Relaxed surfaces of LiInGeO4 (P4122)

Miller indices refer to the conventional cell with roughly a = 6.0 Å, c = 8.5 Å. A slab's termination, or an adsorbate's site, needn't be the most stable one. Unless it was free, the lattice is the bulk crystal's, which may come from another functional.

A (112) slab (16 Ge, 16 In, 16 Li and 64 O atoms), relaxed in r2SCAN+rVV10:
112
Lattice="8.4688 0 0 0 11.9156 0 0 0 26.28" pbc="T T F"
Li 3.536 0.268 7.215
O 5.302 0.897 7.157
O 5.899 7.31 7.237
O 4.659 9.926 7.187
O 1.385 0.482 7.298
In 6.519 9.313 7.579
Ge 6.3 0.726 8.482
O 7.334 11.086 8.453
In 1.092 2.036 8.551
O 7.464 2.117 8.633
O 3.196 2.233 8.577
O 3.07 5.075 8.562
O 7.558 5.255 8.634
Ge 6.61 6.715 8.692
O 2.864 8.196 8.696
Ge 3.908 9.59 8.72
In 0.998 11.055 8.812
O 7.674 8.176 8.93
O 3.086 11.095 8.947
Li 0.988 5.242 8.953
Ge 3.902 3.684 9.081
Li 1.02 8.081 9.241
Li 3.429 0.785 9.922
In 7.333 3.703 10.016
In 3.192 6.618 10.023
O 5.231 9.482 10.012
O 5.399 0.743 10.05
O 1.073 3.613 10.11
O 5.235 3.688 10.142
O 5.386 6.581 10.053
O 0.976 0.696 10.277
O 1.057 6.545 10.317
O 1.112 9.6 10.334
Li 7.759 9.377 10.502
O 3.123 2.215 11.534
Li 5.179 2.213 11.547
O 3.14 5.033 11.545
In 5.404 11.128 11.452
O 7.369 2.135 11.627
Ge 2.07 3.632 11.64
O 3.225 8.108 11.648
Ge 8.405 0.667 11.691
O 7.471 5.082 11.688
In 5.441 7.992 11.677
Ge 2.188 9.577 11.715
O 3.248 11.012 11.699
O 7.482 11.082 11.654
Li 5.088 4.967 11.839
Ge 0.059 6.532 11.754
O 7.547 7.992 11.794
In 3.055 0.722 13.038
O 0.941 0.699 13.135
O 5.175 3.539 13.145
O 1.06 3.604 13.105
Li 3.295 6.463 13.144
O 1.138 9.649 13.124
O 5.364 9.624 13.085
Li 7.529 9.691 13.136
O 5.294 0.634 13.175
In 7.29 3.517 13.242
O 1.129 6.531 13.195
O 5.373 6.505 13.156
Li 0.854 11.188 14.441
O 3.312 8.163 14.486
Ge 4.293 9.622 14.526
Ge 6.304 0.607 14.64
Ge 4.171 3.571 14.589
O 3.248 5.072 14.626
O 7.482 5.142 14.581
Ge 6.422 6.577 14.565
O 7.46 8.046 14.632
In 1.206 8.162 14.603
O 3.237 11.072 14.592
Li 0.944 2.026 14.733
O 7.357 2.024 14.746
O 3.134 2.104 14.653
O 7.375 11.121 14.735
In 1.17 5.026 14.828
Li 3.524 6.777 15.778
O 5.346 6.554 15.946
O 5.21 3.543 16.003
O 5.292 9.609 15.963
O 1 0.55 16.138
O 5.308 0.625 16.17
O 1.164 3.496 16.23
O 1.152 9.574 16.227
In 3.098 0.536 16.264
O 0.996 6.673 16.268
In 7.427 9.536 16.257
Li 7.664 3.453 16.358
Li 5.254 8.073 17.039
Ge 8.136 0.554 17.199
O 7.32 5.06 17.333
Li 5.222 10.912 17.327
O 3.44 7.978 17.35
In 5.232 5.099 17.468
O 3.229 2.121 17.647
Ge 8.142 6.565 17.56
O 7.098 7.958 17.584
Ge 2.376 9.439 17.588
O 3.324 10.899 17.646
O 7.43 2.005 17.703
In 5.327 2.202 17.729
O 7.304 11.079 17.718
Ge 2.065 3.513 17.798
O 3.1 5.068 17.827
In 2.285 6.842 18.701
O 5.619 3.757 18.982
O 1.665 8.844 19.043
O 1.068 3.342 19.123
Li 7.77 3.97 19.065
O 0.425 6.228 19.093

A (112) slab (24 Ge, 24 In, 24 Li and 96 O atoms), relaxed in r2SCAN+rVV10 with the first 66 atoms held:
168
Lattice="8.4688 0 0 0 11.9156 0 0 0 32.2374" pbc="T T F"
O 0.954 0.69 13.097
In 3.053 0.717 13.054
O 1.03 3.575 13.109
O 1.061 6.536 13.127
O 1.131 9.649 13.074
O 5.265 0.664 13.171
O 5.188 3.549 13.183
In 7.288 3.522 13.226
O 5.366 6.505 13.206
O 5.295 9.619 13.152
Li 3.404 6.426 13.3
In 1.181 8.149 14.543
O 7.338 11.107 14.547
Li 0.831 11.203 14.469
Ge 6.309 0.615 14.629
Ge 6.394 6.572 14.629
O 7.438 8.031 14.595
O 3.281 8.105 14.57
Ge 4.234 9.582 14.599
O 3.173 11.029 14.577
O 7.338 2.037 14.711
O 3.173 2.116 14.682
Ge 4.234 3.563 14.659
In 1.181 4.996 14.715
O 3.281 5.039 14.689
O 7.438 5.113 14.663
Li 0.831 1.942 14.79
Li 3.404 6.719 15.958
In 7.288 9.623 16.033
O 5.265 0.565 16.088
O 5.295 3.526 16.106
O 1.061 6.609 16.131
O 5.366 6.64 16.053
O 1.03 9.57 16.149
O 5.188 9.596 16.076
O 0.954 0.54 16.162
In 3.053 0.512 16.205
O 1.131 3.495 16.184
Li 7.638 3.416 16.279
Li 5.065 8.193 17.448
In 5.415 5.139 17.522
O 7.515 5.096 17.549
O 3.103 8.098 17.526
Ge 0 0.553 17.638
O 3.204 2.104 17.642
Ge 2.16 3.563 17.608
O 3.204 5.022 17.574
Ge 0 6.572 17.578
O 7.408 8.019 17.556
Ge 2.074 9.521 17.608
In 5.415 1.986 17.694
O 7.515 2.03 17.667
O 3.103 10.944 17.69
O 7.408 11.022 17.66
Li 5.065 10.848 17.769
Li 7.638 3.71 18.937
O 1.131 3.63 19.032
In 3.053 6.613 19.011
O 1.061 0.516 19.085
O 5.295 3.6 19.11
O 0.954 6.586 19.055
O 5.265 6.56 19.128
O 5.188 9.446 19.14
O 1.03 9.472 19.067
O 5.366 0.486 19.163
In 7.288 9.418 19.184
Li 3.54 0.237 7.214
O 5.296 0.89 7.154
O 4.649 9.927 7.195
O 1.376 0.481 7.277
O 5.825 7.291 7.262
In 6.504 9.288 7.548
O 7.321 11.062 8.437
Ge 6.285 0.705 8.484
In 1.084 2.031 8.538
O 7.454 2.099 8.629
O 3.185 2.218 8.582
O 3.061 5.064 8.587
O 7.522 5.246 8.636
Ge 6.567 6.703 8.704
O 2.875 8.177 8.715
Ge 3.91 9.576 8.735
In 0.986 11.048 8.781
Li 0.968 5.236 8.935
O 7.664 8.153 8.884
O 3.072 11.077 8.934
Ge 3.894 3.667 9.087
Li 1.016 8.074 9.207
Li 3.397 0.752 9.942
O 5.384 0.727 10.049
In 7.315 3.684 10.006
O 5.227 9.484 10.036
O 1.06 3.609 10.116
In 3.172 6.604 10.061
O 5.37 6.579 10.091
O 5.217 3.68 10.159
O 0.978 0.689 10.252
O 1.029 6.541 10.283
O 1.089 9.592 10.303
Li 7.704 9.388 10.42
O 3.113 2.214 11.547
In 5.389 11.134 11.487
O 7.365 2.129 11.614
Li 5.167 2.196 11.562
Ge 2.06 3.624 11.641
O 3.12 5.033 11.589
O 7.472 11.084 11.599
Ge 8.404 0.663 11.665
O 7.435 5.081 11.678
Ge 0.004 6.545 11.697
In 5.406 8.005 11.722
O 7.508 8.014 11.742
O 3.209 8.117 11.659
Ge 2.181 9.591 11.674
O 3.231 11.032 11.669
Li 5.089 4.968 11.843
Li 7.599 9.725 13.013
Li 3.364 0.41 19.224
Li 0.854 5.167 20.394
In 1.171 2.13 20.515
O 3.274 2.121 20.495
Ge 4.239 3.59 20.54
Ge 6.415 0.545 20.563
O 7.444 2.018 20.578
O 3.2 5.054 20.559
O 7.354 5.102 20.649
Ge 6.294 6.511 20.596
O 3.13 8.007 20.623
Ge 4.17 9.472 20.573
O 3.237 10.966 20.638
O 7.466 11.018 20.568
Li 0.933 7.939 20.676
O 7.348 7.921 20.691
In 1.155 10.917 20.751
Li 3.469 0.747 21.817
O 5.323 0.543 21.934
O 5.263 3.594 21.955
O 5.212 9.447 21.985
O 1.136 3.557 22.146
O 0.983 6.455 22.078
O 5.294 6.526 22.121
O 0.992 0.651 22.202
In 7.406 3.531 22.177
In 3.08 6.451 22.231
O 1.149 9.408 22.188
Li 7.631 9.384 22.295
Li 5.251 2.061 23.031
Ge 8.128 6.468 23.15
Li 5.202 4.9 23.302
O 7.306 10.974 23.304
O 3.43 1.982 23.353
Ge 8.145 0.559 23.503
O 7.109 1.958 23.522
Ge 2.333 3.432 23.533
In 5.22 11.003 23.456
O 3.287 4.89 23.601
O 3.22 8.036 23.609
O 7.296 5.072 23.65
O 7.42 7.917 23.656
In 5.318 8.104 23.7
Ge 2.05 9.43 23.754
O 3.086 10.989 23.8
In 2.27 0.847 24.689
O 0.415 0.208 25.043
O 1.59 2.844 24.975
O 5.611 9.654 24.96
Li 7.774 9.898 25.024
O 1.062 9.245 25.083
